Relaxed structures from a DFT study of As on Ga's site next to a vacancy of Ga in GaAs (F-43m)

They can include metastable forms and reference structures, such as a clean host or a free molecule. Learned potentials proposed many of the starting structures, and made any amorphous part.

A periodic cell (As129Ga126, charge -1), relaxed in HSE06:
255
Lattice="-11.3671 11.3671 11.3671 11.3671 -11.3671 11.3671 11.3671 11.3671 -11.3671" pbc="T T T"
As 9.939 9.943 -7.094
Ga 8.514 8.512 -5.676
Ga 14.207 8.52 -5.675
Ga 11.362 11.36 -5.67
Ga 8.523 14.199 -5.692
As 9.945 7.099 -4.26
As 15.631 7.097 -4.266
As 7.1 9.945 -4.262
As 12.786 9.943 -4.256
As 9.941 12.786 -4.26
As 7.104 15.626 -4.27
Ga 11.375 2.841 -2.842
Ga 17.11 2.777 -2.765
Ga 8.519 5.677 -2.838
Ga 14.213 5.677 -2.834
Ga 5.676 8.521 -2.841
Ga 11.36 8.523 -2.832
Ga 8.519 11.364 -2.836
Ga 5.682 14.208 -2.843
As 4.24 4.244 -1.425
As 9.948 4.262 -1.421
As 15.635 4.254 -1.429
As 7.095 7.097 -1.419
As 12.786 7.103 -1.42
As 4.26 9.945 -1.42
As 9.939 9.945 -1.414
As 1.423 12.786 -1.422
As 7.1 12.789 -1.417
As 4.256 15.632 -1.423
Ga 19.765 2.79 -0.156
Ga 17.098 0.102 -0.084
Ga 2.85 19.865 -0.051
Ga 11.377 0.004 -0.005
Ga 2.834 2.837 0.034
Ga 8.528 2.841 0
Ga 14.212 2.85 0.001
Ga 5.669 5.673 0.004
Ga 11.361 5.69 0.007
Ga 17.048 5.666 -0.003
Ga 2.835 8.522 -0.001
Ga 8.513 8.524 0.011
Ga 14.204 8.524 0.006
Ga 0.004 11.363 0.004
Ga 5.684 11.362 0.01
Ga 2.847 14.201 0.005
Ga 0 17.047 0.001
Ga 5.683 17.045 0.001
As 1.442 -1.424 1.442
As 4.281 1.423 1.421
As 9.95 1.423 1.421
As 15.627 1.416 1.409
As 21.301 1.422 1.382
As 18.489 4.237 1.41
As 1.414 4.277 1.415
As 7.108 4.264 1.419
As 12.783 4.266 1.422
As 4.261 7.108 1.421
As 9.944 7.111 1.427
As 15.631 7.099 1.422
As 1.429 9.948 1.43
As 7.103 9.948 1.432
As 12.782 9.944 1.426
As -1.422 12.786 1.424
As 4.267 12.786 1.43
As 9.94 12.788 1.43
As 1.42 15.625 1.421
As 7.098 15.627 1.431
As 4.251 18.477 1.425
Ga 19.872 -0.061 2.818
Ga 8.532 0.002 2.842
Ga 14.209 0.008 2.832
Ga 0.033 2.837 2.834
Ga 17.038 2.841 2.821
Ga 11.363 2.853 2.849
Ga 2.844 5.691 2.845
Ga 14.2 5.689 2.846
Ga -0.001 8.522 2.836
Ga 0.005 14.201 2.847
Ga 2.846 17.034 2.846
Ga 2.869 0.048 2.869
Ga 5.695 2.853 2.851
Ga 8.52 5.695 2.851
Ga 5.681 8.527 2.858
Ga 11.343 8.548 2.865
Ga 2.865 11.356 2.866
Ga 8.524 11.367 2.874
Ga 5.701 14.185 2.87
Ga -0.052 19.865 2.85
As 18.484 1.42 4.233
As -1.425 4.244 4.241
As 4.259 -1.428 4.26
As 9.948 -1.423 4.261
As 15.63 -1.421 4.253
As 1.42 1.423 4.282
As 7.109 1.422 4.266
As 12.785 1.422 4.262
As 4.263 4.265 4.264
As 9.945 4.276 4.273
As 15.628 4.262 4.259
As 1.42 7.108 4.261
As 7.109 7.111 4.268
As 12.779 7.11 4.264
As -1.42 9.945 4.261
As 4.297 9.959 4.298
As 9.937 9.951 4.296
As 1.43 12.786 4.268
As 7.113 12.781 4.299
As -1.423 15.632 4.257
As 4.267 15.623 4.268
As 1.424 18.477 4.252
Ga 8.527 -2.847 5.68
Ga 14.209 -2.842 5.677
Ga 5.685 0.004 5.686
Ga 11.366 0.003 5.683
Ga 17.057 -0.003 5.666
Ga 14.205 2.845 5.682
Ga 2.85 2.853 5.696
Ga 8.525 2.854 5.69
Ga 0.004 5.673 5.67
Ga 5.683 5.7 5.683
Ga 11.353 5.714 5.707
Ga 17.045 5.683 5.679
Ga -2.841 8.521 5.676
Ga 2.858 8.527 5.681
Ga 14.186 8.537 5.69
Ga 8.438 8.592 5.742
Ga 0.009 11.362 5.684
Ga -2.844 14.208 5.682
Ga 2.869 14.185 5.702
Ga 0.001 17.045 5.683
Ga 5.7 17.025 5.701
Ga 5.789 11.298 5.789
As 9.942 -4.27 7.101
As 15.624 -4.268 7.105
As 7.103 -1.425 7.103
As 12.787 -1.422 7.102
As 4.265 1.422 7.11
As 9.945 1.423 7.106
As 15.635 1.42 7.094
As 1.419 4.264 7.109
As 7.106 4.276 7.107
As 12.782 4.266 7.103
As -1.42 7.097 7.095
As 4.268 7.111 7.11
As 9.929 7.145 7.111
As 15.622 7.107 7.098
As -4.263 9.945 7.1
As 1.431 9.948 7.104
As 12.739 9.953 7.083
As -1.418 12.789 7.1
As 4.299 12.781 7.113
As -4.271 15.626 7.104
As 1.43 15.627 7.099
As 7.104 15.593 7.105
As 9.762 12.615 7.242
As 7.29 10.067 7.291
Ga 5.741 8.592 8.438
Ga 8.507 -5.702 8.507
Ga 14.19 -5.691 8.519
Ga 5.679 -2.847 8.527
Ga 11.36 -2.846 8.517
Ga 2.841 0.002 8.532
Ga 8.524 0.001 8.525
Ga 14.211 -0.002 8.52
Ga -0.001 2.841 8.528
Ga 11.367 2.845 8.529
Ga 5.69 2.854 8.526
Ga -2.838 5.677 8.52
Ga 2.85 5.695 8.52
Ga 8.527 5.713 8.528
Ga 14.2 5.688 8.521
Ga -5.677 8.512 8.514
Ga 0.011 8.524 8.513
Ga -2.836 11.364 8.519
Ga 2.873 11.367 8.524
Ga -5.693 14.199 8.523
Ga 11.31 8.593 8.572
As 9.779 10.162 9.78
As 7.241 12.615 9.762
As 9.93 -7.12 9.93
As 7.1 -4.27 9.943
As 12.78 -4.265 9.944
As 4.26 -1.423 9.948
As 9.946 -1.422 9.946
As 7.105 1.423 9.946
As -1.422 4.262 9.948
As 4.272 4.276 9.946
As 9.943 4.268 9.943
As -4.26 7.099 9.945
As 1.427 7.111 9.944
As 7.11 7.145 9.93
As 12.758 7.113 9.928
As -7.094 9.943 9.94
As -1.415 9.945 9.94
As 4.295 9.951 9.937
As -4.26 12.786 9.941
As 1.43 12.788 9.941
As 1.421 1.423 9.95
Ga 11.34 -5.694 11.34
Ga 2.865 8.548 11.344
Ga 8.572 8.593 11.31
As 11.335 11.303 11.335
Ga 8.517 -2.846 11.36
Ga -0.005 0.004 11.377
Ga 5.682 0.003 11.366
Ga -2.842 2.841 11.375
Ga 8.529 2.845 11.367
Ga 2.849 2.853 11.364
Ga 0.007 5.69 11.362
Ga 5.706 5.714 11.353
Ga -2.832 8.523 11.361
Ga -5.671 11.36 11.363
As 7.082 9.953 12.74
As 9.943 -4.265 12.781
As 7.101 -1.422 12.788
As 4.261 1.422 12.786
As 1.422 4.266 12.783
As 7.102 4.266 12.783
As -1.42 7.103 12.787
As 4.263 7.11 12.779
As 9.928 7.112 12.759
As -4.257 9.943 12.787
As 1.425 9.944 12.783
Ga 8.518 -5.691 14.191
Ga 5.677 -2.842 14.21
Ga 2.832 0.008 14.21
Ga 8.52 -0.002 14.212
Ga 0 2.85 14.212
Ga 5.681 2.845 14.206
Ga -2.835 5.677 14.214
Ga 2.845 5.689 14.2
Ga 8.52 5.688 14.201
Ga -5.675 8.52 14.208
Ga 0.006 8.524 14.205
Ga 5.689 8.537 14.186
As 7.104 -4.268 15.624
As 4.252 -1.421 15.63
As 1.409 1.416 15.627
As 7.094 1.42 15.635
As -1.43 4.254 15.635
As 4.258 4.262 15.629
As -4.266 7.097 15.632
As 1.421 7.099 15.632
As 7.097 7.107 15.623
Ga 2.82 2.841 17.039
Ga -0.004 5.666 17.048
Ga 5.678 5.683 17.046
Ga 5.665 -0.003 17.057
Ga -0.085 0.102 17.099
Ga -2.766 2.777 17.11
As 4.232 1.42 18.485
As 1.409 4.237 18.489
Ga -0.157 2.79 19.766
Ga 2.818 -0.061 19.872
As 1.382 1.422 21.302

A periodic cell (As129Ga126, charge -2, net moment 1 μB), relaxed in HSE06:
255
Lattice="-11.3671 11.3671 11.3671 11.3671 -11.3671 11.3671 11.3671 11.3671 -11.3671" pbc="T T T"
As 9.944 9.945 -7.109
Ga 8.523 8.522 -5.687
Ga 14.213 8.516 -5.674
Ga 11.362 11.361 -5.683
Ga 8.52 14.204 -5.692
As 7.1 4.263 -4.265
As 9.945 7.102 -4.262
As 15.634 7.095 -4.261
As 7.102 9.947 -4.265
As 12.787 9.945 -4.261
As 9.943 12.787 -4.264
Ga 11.375 2.836 -2.835
Ga 17.113 2.774 -2.762
Ga 8.522 5.682 -2.84
Ga 14.215 5.675 -2.831
Ga 5.68 8.525 -2.844
Ga 11.362 8.525 -2.836
Ga 2.84 11.367 -2.842
Ga 8.521 11.367 -2.84
Ga 5.681 14.209 -2.841
As 4.249 4.254 -1.425
As 9.946 4.263 -1.42
As 15.636 4.255 -1.427
As 7.099 7.103 -1.419
As 12.785 7.105 -1.42
As 4.261 9.946 -1.42
As 9.942 9.948 -1.416
As 1.42 12.789 -1.42
As 7.102 12.788 -1.418
As 4.259 15.632 -1.421
Ga 17.107 0.1 -0.081
Ga 19.755 2.802 -0.126
Ga 11.376 0.006 -0.003
Ga 2.821 2.829 -0.002
Ga 8.523 2.842 0
Ga 14.215 2.85 0.003
Ga 5.673 5.678 0
Ga 11.36 5.691 0.008
Ga 17.037 5.679 0.002
Ga 2.835 8.52 -0.002
Ga 8.517 8.528 0.01
Ga 14.199 8.532 0.007
Ga 0.003 11.364 0.003
Ga 5.684 11.363 0.009
Ga 2.847 14.204 0.007
Ga 5.697 17.034 0.006
Ga 0.003 17.056 0.003
Ga 2.862 19.852 -0.016
As 7.106 -1.422 1.42
As 4.259 1.416 1.415
As 9.948 1.425 1.421
As 15.631 1.418 1.411
As 21.238 1.462 1.401
As 1.408 4.262 1.409
As 7.103 4.263 1.42
As 12.783 4.268 1.423
As 18.47 4.26 1.413
As 4.259 7.104 1.42
As 9.943 7.111 1.429
As 15.622 7.11 1.424
As 1.425 9.947 1.426
As 7.103 9.948 1.432
As 12.78 9.949 1.429
As -1.42 12.789 1.421
As 4.267 12.787 1.43
As 9.945 12.785 1.432
As 1.422 15.628 1.423
As 7.11 15.618 1.431
As 4.276 18.455 1.428
As 1.483 21.239 1.483
Ga 8.527 0.003 2.841
Ga 14.212 0.011 2.833
Ga 19.866 -0.032 2.82
Ga -0.003 2.829 2.822
Ga 5.679 2.843 2.84
Ga 17.039 2.846 2.826
Ga 11.362 2.854 2.849
Ga 2.835 5.679 2.835
Ga 14.197 5.693 2.849
Ga -0.003 8.52 2.835
Ga -2.843 11.367 2.84
Ga 0.006 14.204 2.847
Ga 2.862 0.003 2.863
Ga 8.515 5.694 2.851
Ga 5.678 8.523 2.856
Ga 11.341 8.55 2.869
Ga 2.859 11.356 2.859
Ga 8.524 11.366 2.877
Ga 5.705 14.183 2.871
Ga 2.852 17.033 2.852
Ga -0.016 19.852 2.861
As 18.47 1.422 4.249
As -1.425 4.254 4.25
As 4.274 -1.428 4.275
As 9.947 -1.42 4.26
As 15.632 -1.418 4.253
As 1.415 1.416 4.259
As 7.104 1.424 4.263
As 12.785 1.424 4.263
As 4.259 4.262 4.259
As 9.945 4.277 4.272
As 15.625 4.266 4.262
As 1.42 7.104 4.259
As 7.109 7.113 4.27
As 12.777 7.113 4.267
As -1.42 9.946 4.261
As 4.286 9.957 4.286
As 9.937 9.953 4.3
As 1.429 12.787 4.267
As 7.112 12.78 4.3
As -1.421 15.632 4.26
As 4.271 15.619 4.271
As 1.427 18.455 4.276
Ga 8.53 -2.848 5.683
Ga 14.212 -2.838 5.675
Ga 5.692 0 5.693
Ga 11.365 0.005 5.683
Ga 17.049 0.003 5.675
Ga 2.839 2.843 5.68
Ga 14.202 2.85 5.685
Ga 8.521 2.855 5.687
Ga -0.001 5.678 5.674
Ga 5.679 5.698 5.679
Ga 11.347 5.718 5.71
Ga 17.042 5.688 5.683
Ga -2.844 8.525 5.681
Ga 2.856 8.524 5.678
Ga 14.182 8.543 5.696
Ga 0.009 11.362 5.685
Ga -2.841 14.209 5.681
Ga 2.87 14.183 5.705
Ga 0.006 17.034 5.697
Ga 5.704 17.023 5.704
Ga 8.436 8.597 5.751
Ga 5.776 11.287 5.776
As 9.944 -4.271 7.102
As 15.627 -4.263 7.102
As 7.109 -1.424 7.11
As 12.787 -1.421 7.102
As 4.263 1.424 7.104
As 9.944 1.426 7.105
As 15.628 1.423 7.102
As -4.265 4.263 7.1
As 1.42 4.263 7.103
As 7.106 4.279 7.106
As 12.781 4.271 7.105
As -1.419 7.103 7.1
As 4.27 7.113 7.109
As 15.62 7.11 7.102
As 9.935 7.151 7.115
As -4.266 9.947 7.103
As 1.432 9.948 7.103
As 12.742 9.956 7.091
As -1.418 12.789 7.102
As 4.3 12.78 7.112
As 1.431 15.618 7.11
As 7.107 15.592 7.107
As 9.772 12.627 7.247
As 7.279 10.086 7.279
Ga 5.751 8.597 8.436
Ga 8.513 -5.708 8.513
Ga 14.196 -5.689 8.515
Ga 5.683 -2.848 8.53
Ga 11.362 -2.848 8.518
Ga 2.841 0.003 8.527
Ga 8.528 0.002 8.528
Ga 0 2.842 8.524
Ga 11.365 2.85 8.53
Ga 5.687 2.855 8.521
Ga -2.84 5.682 8.522
Ga 2.85 5.694 8.515
Ga 8.527 5.721 8.527
Ga 14.199 5.693 8.529
Ga -5.687 8.522 8.523
Ga 0.01 8.528 8.517
Ga -2.84 11.367 8.522
Ga 2.876 11.366 8.524
Ga -5.693 14.204 8.52
Ga 11.304 8.606 8.595
As 9.76 10.151 9.76
As 7.247 12.627 9.773
As 9.93 -7.128 9.931
As 7.101 -4.271 9.944
As 12.781 -4.268 9.944
As 4.26 -1.42 9.947
As 9.948 -1.423 9.948
As 1.421 1.425 9.948
As 7.105 1.426 9.944
As -1.421 4.263 9.947
As 4.272 4.277 9.945
As 9.943 4.273 9.944
As -4.263 7.102 9.946
As 1.429 7.111 9.943
As 12.768 7.117 9.936
As 7.115 7.151 9.936
As -7.109 9.944 9.944
As -1.417 9.948 9.943
As 4.299 9.953 9.937
As -4.265 12.787 9.943
As 1.432 12.785 9.945
Ga 11.339 -5.702 11.339
Ga 5.71 5.718 11.347
Ga 2.868 8.55 11.342
Ga 8.595 8.607 11.304
As 11.33 11.314 11.33
Ga 8.518 -2.848 11.362
Ga -0.003 0.006 11.376
Ga 5.683 0.005 11.365
Ga -2.835 2.836 11.375
Ga 8.53 2.85 11.365
Ga 2.849 2.854 11.362
Ga 0.008 5.691 11.361
Ga -2.836 8.525 11.363
Ga -5.684 11.361 11.362
As 7.091 9.956 12.743
As 9.943 -4.268 12.781
As 7.102 -1.421 12.787
As 4.262 1.424 12.785
As 1.423 4.268 12.783
As 7.105 4.271 12.781
As -1.42 7.105 12.785
As 4.267 7.113 12.777
As 9.936 7.117 12.768
As 1.428 9.949 12.78
Ga 8.515 -5.689 14.196
Ga 5.674 -2.838 14.212
Ga 2.832 0.012 14.213
Ga 5.685 2.85 14.202
Ga 0.003 2.85 14.215
Ga -2.831 5.675 14.215
Ga 2.849 5.694 14.197
Ga 8.529 5.693 14.199
Ga -5.674 8.516 14.213
Ga 0.007 8.531 14.199
Ga 5.696 8.544 14.182
As 7.102 -4.263 15.628
As 4.253 -1.418 15.632
As 1.411 1.418 15.631
As 7.101 1.423 15.628
As -1.427 4.255 15.636
As 4.262 4.266 15.625
As -4.261 7.095 15.635
As 1.423 7.11 15.622
As 7.101 7.11 15.62
Ga 5.675 0.003 17.05
Ga 2.826 2.847 17.039
Ga 0.002 5.679 17.037
Ga 5.683 5.688 17.043
Ga -0.081 0.1 17.108
Ga -2.762 2.774 17.113
As 4.248 1.422 18.471
As 1.412 4.26 18.47
Ga -0.126 2.802 19.756
Ga 2.819 -0.033 19.867
As 1.401 1.461 21.239

A periodic cell (As129Ga126, net moment 1 μB), relaxed in DD-r2SCAN (8.6% exact exchange):
255
Lattice="-11.3151 11.3151 11.3151 11.3151 -11.3151 11.3151 11.3151 11.3151 -11.3151" pbc="T T T"
Ga 11.265 8.479 -8.477
Ga 8.483 11.279 -8.485
As 7.067 7.07 -7.069
As 12.731 7.089 -7.088
As 9.898 9.904 -7.053
As 7.087 12.733 -7.087
Ga 11.307 5.666 -5.664
Ga 5.666 11.308 -5.664
Ga 5.654 5.657 -5.644
Ga 8.476 8.479 -5.645
As 12.728 4.252 -4.25
As 4.236 7.05 -4.222
As 9.9 7.073 -4.239
As 7.069 9.899 -4.238
As 4.25 12.727 -4.249
Ga 11.306 2.838 -2.83
Ga 16.963 2.842 -2.843
Ga 5.607 2.917 -2.786
Ga 8.47 5.66 -2.827
Ga 14.14 5.666 -2.835
Ga 5.656 8.471 -2.826
Ga 11.312 8.489 -2.826
Ga 2.837 11.304 -2.829
Ga 8.486 11.313 -2.826
Ga 5.662 14.141 -2.832
Ga 2.841 16.963 -2.841
Ga 2.906 5.58 -2.746
As 7.064 1.438 -1.439
As 12.725 1.421 -1.415
As 18.373 1.422 -1.418
As 9.892 4.246 -1.414
As 15.556 4.249 -1.417
As 1.43 7.032 -1.402
As 7.043 7.045 -1.405
As 12.728 7.074 -1.414
As 4.242 9.891 -1.412
As 9.892 9.893 -1.41
As 1.418 12.723 -1.416
As 7.071 12.728 -1.413
As 4.246 15.556 -1.415
As 1.418 18.375 -1.42
As 4.097 4.042 -1.278
As 1.587 1.555 -1.198
Ga 5.563 5.574 -0.07
Ga 5.648 0.043 -0.019
Ga 11.312 0.002 0.003
Ga 16.957 0.005 -0.005
Ga 8.47 2.83 0.002
Ga 14.138 2.835 -0.002
Ga 11.308 5.657 -0.003
Ga 2.831 8.459 0.003
Ga 8.465 8.468 -0.007
Ga 0.004 11.306 0.003
Ga 5.655 11.306 -0.003
Ga 11.31 11.311 -0.001
Ga 2.833 14.136 -0.002
Ga 0.004 16.958 -0.004
Ga 0.097 5.59 0.091
As 1.608 4.091 1.284
As 1.406 -1.401 1.406
As 7.064 -1.392 1.407
As 12.726 -1.416 1.419
As 18.364 -1.414 1.418
As -1.39 1.43 1.424
As 9.899 1.421 1.414
As 15.553 1.417 1.415
As 4.242 1.476 1.379
As 12.727 4.247 1.416
As 7.06 4.262 1.397
As 4.236 7.04 1.411
As -1.39 7.058 1.409
As 9.898 7.074 1.412
As 1.419 9.892 1.414
As 7.066 9.894 1.414
As -1.415 12.724 1.416
As 4.247 12.726 1.417
As 9.897 12.731 1.413
As 1.418 15.553 1.413
Ga 5.658 -2.808 2.82
Ga 11.316 -2.835 2.839
Ga 16.957 -2.839 2.842
Ga 8.485 0.009 2.828
Ga 14.141 -0.004 2.833
Ga 2.838 0.113 2.811
Ga 11.313 2.83 2.832
Ga 16.977 2.83 2.82
Ga 5.646 2.865 2.818
Ga 0.125 2.957 2.789
Ga 2.752 5.618 2.775
Ga -2.813 5.67 2.826
Ga 8.476 5.657 2.817
Ga 14.146 5.659 2.828
Ga -0.001 8.483 2.834
Ga 5.641 8.464 2.809
Ga 11.314 8.485 2.823
Ga -2.836 11.316 2.837
Ga 2.829 11.307 2.828
Ga 8.48 11.312 2.821
Ga 0 14.139 2.828
Ga 5.659 14.144 2.83
Ga -2.842 16.957 2.843
Ga 2.828 16.975 2.822
As 7.068 -4.232 4.239
As 4.221 -1.393 4.211
As 9.898 -1.413 4.244
As 7.064 1.424 4.234
As 12.728 1.413 4.245
As -1.416 4.231 4.228
As 15.564 4.242 4.239
As 4.23 4.271 4.234
As 9.896 4.251 4.243
As -4.241 7.073 4.24
As 1.418 7.073 4.241
As 7.069 7.073 4.241
As 12.731 7.077 4.244
As -1.415 9.904 4.244
As 4.248 9.893 4.241
As 9.9 9.902 4.238
As 1.416 12.727 4.241
As 7.079 12.732 4.249
As -1.412 15.553 4.243
As 4.244 15.564 4.241
As 12.727 -4.254 4.258
As 15.551 -1.42 4.252
As 1.399 1.445 4.252
As -4.253 12.729 4.253
Ga 5.65 0.012 5.646
Ga 0.001 5.661 5.644
Ga 8.484 8.487 5.645
Ga 11.312 11.316 5.649
Ga 5.66 -5.651 5.655
Ga 11.328 -5.68 5.688
Ga 2.824 -2.81 5.652
Ga 8.491 -2.83 5.661
Ga 14.146 -2.847 5.678
Ga 0.008 0.016 5.666
Ga 11.319 -0.007 5.664
Ga -2.819 2.832 5.656
Ga 2.847 2.845 5.655
Ga 8.485 2.833 5.656
Ga 14.15 2.824 5.653
Ga -5.652 5.658 5.653
Ga 5.651 5.659 5.652
Ga 11.318 5.66 5.656
Ga -2.829 8.491 5.657
Ga 2.823 8.486 5.654
Ga -5.679 11.326 5.68
Ga -0.003 11.318 5.659
Ga 5.657 11.316 5.653
Ga -2.835 14.145 5.663
Ga 2.824 14.148 5.652
As 7.079 -7.064 7.075
As 12.749 -7.085 7.115
As 4.242 -4.233 7.063
As 9.908 -4.245 7.077
As 1.414 -1.408 7.075
As 7.066 -1.412 7.062
As 12.729 -1.425 7.08
As -1.416 1.417 7.077
As 4.244 1.419 7.074
As 9.899 1.412 7.07
As -4.242 4.242 7.069
As 1.414 4.248 7.069
As 7.071 4.248 7.072
As 12.731 4.24 7.068
As -7.068 7.074 7.068
As -1.416 7.07 7.068
As 4.244 7.076 7.073
As 9.896 7.081 7.078
As -4.242 9.907 7.07
As 1.413 9.903 7.072
As 7.08 9.898 7.078
As -7.078 12.744 7.105
As -1.414 12.732 7.071
As 4.24 12.731 7.067
As -4.243 15.557 7.069
Ga 8.509 -5.664 8.497
Ga 11.337 -2.856 8.509
Ga 5.662 -2.828 8.486
Ga 2.833 0.004 8.49
Ga 8.489 -0.007 8.486
Ga 0.005 2.835 8.486
Ga 5.663 2.829 8.489
Ga 11.32 2.821 8.484
Ga -2.828 5.66 8.484
Ga 2.828 5.661 8.485
Ga 8.49 5.652 8.487
Ga -5.654 8.494 8.48
Ga -0.003 8.487 8.483
Ga 5.649 8.492 8.487
Ga 11.362 8.476 8.458
Ga -2.835 11.327 8.491
Ga 2.82 11.322 8.484
Ga 8.472 11.366 8.459
Ga 11.374 -8.532 8.556
As 9.95 -7.059 9.911
As 7.083 -4.245 9.899
As 4.247 -1.416 9.902
As 9.907 -1.424 9.898
As 1.413 1.414 9.902
As 7.075 1.41 9.902
As -1.416 4.246 9.901
As 4.243 4.244 9.9
As 9.902 4.236 9.9
As -4.244 7.078 9.899
As 1.412 7.073 9.901
As 7.071 7.073 9.895
As -7.068 9.928 9.876
As -1.415 9.905 9.897
As 4.235 9.903 9.9
As 9.866 9.87 9.891
Ga 8.499 -8.466 11.258
Ga 5.671 -5.663 11.31
Ga 2.833 -2.832 11.315
Ga 8.503 -2.839 11.322
Ga 5.661 -0.003 11.319
Ga -2.833 2.832 11.314
Ga 2.828 2.829 11.318
Ga 8.487 2.822 11.32
Ga -5.662 5.668 11.31
Ga -0.003 5.66 11.316
Ga 5.654 5.655 11.322
Ga -8.463 8.494 11.255
Ga -2.831 8.497 11.312
Ga 2.823 8.486 11.318
Ga 8.452 8.456 11.366
As 7.096 -7.083 12.729
As 4.252 -4.249 12.729
As 1.416 -1.415 12.727
As 7.078 -1.419 12.729
As 4.243 1.413 12.731
As 1.411 4.244 12.732
As 7.068 4.237 12.731
As -4.248 4.252 12.731
As 9.895 7.049 12.732
As -7.086 7.094 12.728
As -1.419 7.078 12.732
As 4.236 7.069 12.732
Ga 5.659 -2.826 14.145
Ga 2.825 0.001 14.145
Ga -0.003 2.827 14.145
Ga -2.829 5.661 14.147
Ga 5.65 2.827 14.154
Ga 2.825 5.652 14.154
As 4.245 -1.409 15.559
As 1.415 1.419 15.56
As -1.41 4.247 15.564
As 4.239 4.241 15.568
Ga 2.835 -2.824 16.971
Ga -2.82 2.835 16.981
Ga 2.827 2.825 16.994
As 1.425 -1.392 18.385
As -1.382 1.43 18.4
Ga 2.772 0.052 19.844
As 0.017 0.03 22.563
